Relaxed structures from a DFT study of F on O's site in a stack of amorphous Al2O3 between W(110) electrodes with 6.2 more O per nm²

They can include metastable forms and reference structures, such as a clean host or a free molecule. Learned potentials proposed many of the starting structures, and made any amorphous part.

A periodic cell (Al66FO112W80, net moment 1 μB), relaxed in HSE06:
259
Lattice="10.3903 0 0 -0.9665 10.9352 0 0.2203 -0.4904 27.9733" pbc="T T T"
W 0.658 0.256 0.003
W 0.184 5.718 0.001
W 5.228 6.965 0.048
W 5.06 9.605 0.016
W 3.179 2.233 0.134
W 0.555 2.858 0.064
W 5.691 4.173 0.091
W 2.679 7.638 0.077
W 8.979 10.075 2.135
W 4.637 0.488 2.202
W 1.989 1.177 2.229
W 9.68 1.891 2.183
W 7.07 2.539 2.213
W 4.367 3.239 2.236
W 1.709 3.946 2.189
W 9.448 4.63 2.165
W 6.8 5.267 2.193
W 1.471 6.669 2.194
W 9.228 7.347 2.175
W 6.566 8.011 2.152
W 1.244 9.397 2.176
W 6.302 10.727 2.156
W 4.133 5.964 2.25
W 3.895 8.696 2.256
W 0.75 0.16 4.426
W 8.5 0.843 4.426
W 0.512 2.904 4.441
W 8.233 3.592 4.445
W 0.259 5.636 4.428
W 8.006 6.314 4.417
W 0.013 8.379 4.421
W 7.755 9.051 4.402
W 5.098 9.73 4.433
W 5.825 1.528 4.454
W 3.171 2.201 4.455
W 5.601 4.26 4.466
W 2.929 4.946 4.457
W 5.352 6.981 4.46
W 2.67 7.691 4.46
W 2.432 10.414 4.476
W 9.218 7.358 6.625
W 6.538 8.023 6.627
W 6.31 10.782 6.629
W 4.632 0.517 6.73
W 1.969 1.189 6.747
W 9.688 1.898 6.682
W 7.065 2.569 6.678
W 4.372 3.236 6.698
W 1.693 3.932 6.661
W 9.45 4.63 6.699
W 4.126 5.987 6.701
W 1.473 6.655 6.657
W 3.867 8.716 6.703
W 1.25 9.423 6.716
W 8.968 10.118 6.664
W 6.803 5.288 6.752
W 7.818 9.105 8.736
W 3.156 2.241 8.831
W 2.85 4.901 8.84
W -0.06 8.346 8.76
W 5.281 9.757 8.778
W 8.453 1.01 8.892
W 5.75 1.56 8.907
W 5.62 4.175 8.884
W 0.165 5.746 8.883
W 7.981 6.487 8.904
W 5.337 7.134 8.896
W 2.583 7.704 8.933
W 0.727 0.235 9.024
W 0.494 2.882 8.989
W 8.228 3.667 9.002
W 2.403 10.318 9.111
O 4.449 5.252 10.138
O 1.814 6.057 10.143
O 6.788 0.45 10.228
O 9.294 9.509 10.194
O 2.133 3.482 10.252
O 10.079 4.234 10.316
O 4.213 1.197 10.424
O 10.029 1.399 10.423
O 6.747 6.658 10.428
O 2.005 -0.139 10.539
O 7.071 3.907 10.563
O 2.68 8.922 10.823
Al 4.396 8.406 10.992
Al 1.092 4.387 11.607
Al 6.921 -0.008 11.905
Al 4.295 5.357 11.871
Al 1.22 9.637 11.89
Al 8.792 9.663 11.912
O 8.619 0.012 12.191
Al 4.077 1.128 12.222
Al 6.854 6.93 12.216
O 4.928 6.992 12.186
O 8.259 8.056 12.203
O 5.313 9.333 12.223
Al 9.803 1.548 12.318
Al 7.26 4.003 12.413
O 0.814 2.782 12.498
O 5.406 4.228 12.543
O 0.717 8.012 12.46
O 2.71 5.3 12.58
O 7.989 5.618 12.625
O 8.359 2.591 12.724
O 0.332 5.609 12.658
Al 9.454 6.799 12.768
O -0.286 10.398 12.833
O 5.755 0.886 12.916
O 2.382 10.575 12.901
Al 1.768 6.743 13.13
O 3.521 2.535 13.187
Al 4.994 8.271 13.679
O 3.212 8.103 13.796
Al 1.856 2.577 13.88
Al 4.962 3.451 14.116
O 6.441 7.296 14.084
O 9.88 1.207 14.214
O 6.815 3.695 14.329
Al 2.451 9.584 14.406
Al 8.385 2.157 14.494
O 9.289 7.342 14.507
Al 5.761 0.374 14.669
Al 0.709 -0.05 14.787
O 5.376 9.593 14.864
O 2.026 1.184 14.961
O 1.529 6.584 14.967
O 0.843 9.311 15.027
O 1.432 3.766 15.153
O 4.106 4.612 15.249
O 4.943 1.985 15.251
Al 7.715 7.318 15.29
O 7.222 1.134 15.416
O 4.238 -0.268 15.501
Al 2.417 5.174 15.504
Al 0.274 7.718 15.544
O 8.926 3.418 15.635
Al 7.465 4.367 15.836
Al 3.437 1.282 16.037
Al 0.103 3.555 16.388
O 7.897 5.951 16.37
O 7.4 8.665 16.421
O -0.753 10.572 16.539
Al 5.708 9.155 16.564
Al 6.248 1.933 16.752
O 6.182 3.693 16.812
Al 4.51 4.298 17.059
O -0.568 7.765 17.136
O 0.184 5.087 17.249
O 2.796 5.407 17.236
O 4.495 8.073 17.165
O 3.662 2.698 17.307
O 0.324 2.27 17.44
Al 8.802 9.235 17.381
F 2.78 0.479 17.558
Al 9.109 6.093 17.95
O 5.441 10.205 17.979
Al 0.149 0.72 18.053
O 7.341 1.741 18.091
Al 3.764 6.775 18.116
O 5.163 5.601 18.164
O 2.438 8.279 18.434
O 8.207 10.495 18.494
Al 3.907 1.424 18.632
O 8.193 4.552 18.642
Al 1.479 5.244 18.602
Al 3.92 9.354 18.63
Al 7.616 0.225 19.006
O 7.845 6.929 19.09
Al 6.608 5.364 19.23
Al 7.784 2.975 19.334
O 0.227 6.387 19.298
Al 1.012 8.029 19.46
O 4.252 -0.105 19.609
O 2.922 6.043 19.567
O -0.085 9.315 19.64
O 0.946 1.034 19.696
O 6.111 3.556 19.762
O 0.978 4.032 19.808
O 4.584 8.249 19.927
O 3.429 2.486 19.957
O 8.507 1.586 20.136
Al 1.67 2.517 20.34
O 6.182 10.507 20.668
Al 0.896 -0.364 20.827
Al -0.175 5.168 20.842
Al 3.36 7.204 20.804
Al 7.867 7.105 20.874
Al 4.871 3.156 20.997
O 6.468 5.97 20.969
O 1.777 7.941 21.103
O 8.945 4.04 21.297
Al 5.504 8.978 21.322
Al 4.039 0.065 21.416
O 9.453 6.739 21.537
Al 8.342 0.603 21.56
O 3.943 4.516 21.794
O 9.833 -0.328 21.878
O 2.28 0.153 21.889
O 4.865 1.581 21.91
O 7.184 8.429 21.874
O 1.12 5.497 22.048
O 1.687 2.709 22.123
O 3.99 9.63 22.139
O 4.4 7.145 22.249
O 6.177 3.734 22.353
Al 5.401 5.521 22.387
Al 0.71 7.261 22.39
Al 7.928 3.483 22.545
Al 2.326 4.335 22.505
O 7.617 1.712 22.713
Al 8.493 9.113 23.124
O -0.102 8.626 23.205
Al 5.907 2.01 23.318
Al 1.537 1.303 23.381
Al 3.627 8.405 23.509
O 2.17 7.213 23.726
O 5.921 5.827 24.071
O 0.033 2.134 24.206
O 2.563 4.495 24.245
O 7.586 10.408 24.152
O 5.717 0.475 24.279
O 3.091 1.615 24.279
O 8.06 3.824 24.29
O 0.949 -0.1 24.442
O 8.148 7.775 24.369
O 5.297 8.625 24.369
O 2.549 9.637 24.415
O 5.285 3.122 24.65
O -0.098 5.32 24.686
Al 0.792 9.225 24.751
Al 5.956 10.25 24.847
Al 4.075 0.282 24.922
Al 1.589 5.998 24.931
Al 6.514 7.297 24.925
Al 3.54 3.212 24.999
Al 9.718 3.6 24.95
Al 9.775 0.557 25.103
Al 6.507 4.461 25.23
Al 9.22 6.691 25.399
O 0.419 7.58 25.584
O 7.648 5.839 25.872
O 8.683 1.571 26.176
O 6.887 -0.352 26.62
O 2.769 3.009 26.567
O 5.112 4.883 26.572
O 2.188 5.741 26.611
O 1.034 9.656 26.649
O 8.778 10.191 26.566
O 4.269 0.493 26.669
O 10.202 3.588 26.691
O 6.34 7.926 26.651
W 0.248 7.863 27.747
W 8.368 2.927 27.839
W 8.638 0.365 27.866
W 3.23 4.473 27.933
W 8.221 5.79 27.901
W 8.116 8.432 27.925
W 5.949 1.005 27.96
W 2.651 9.773 27.967
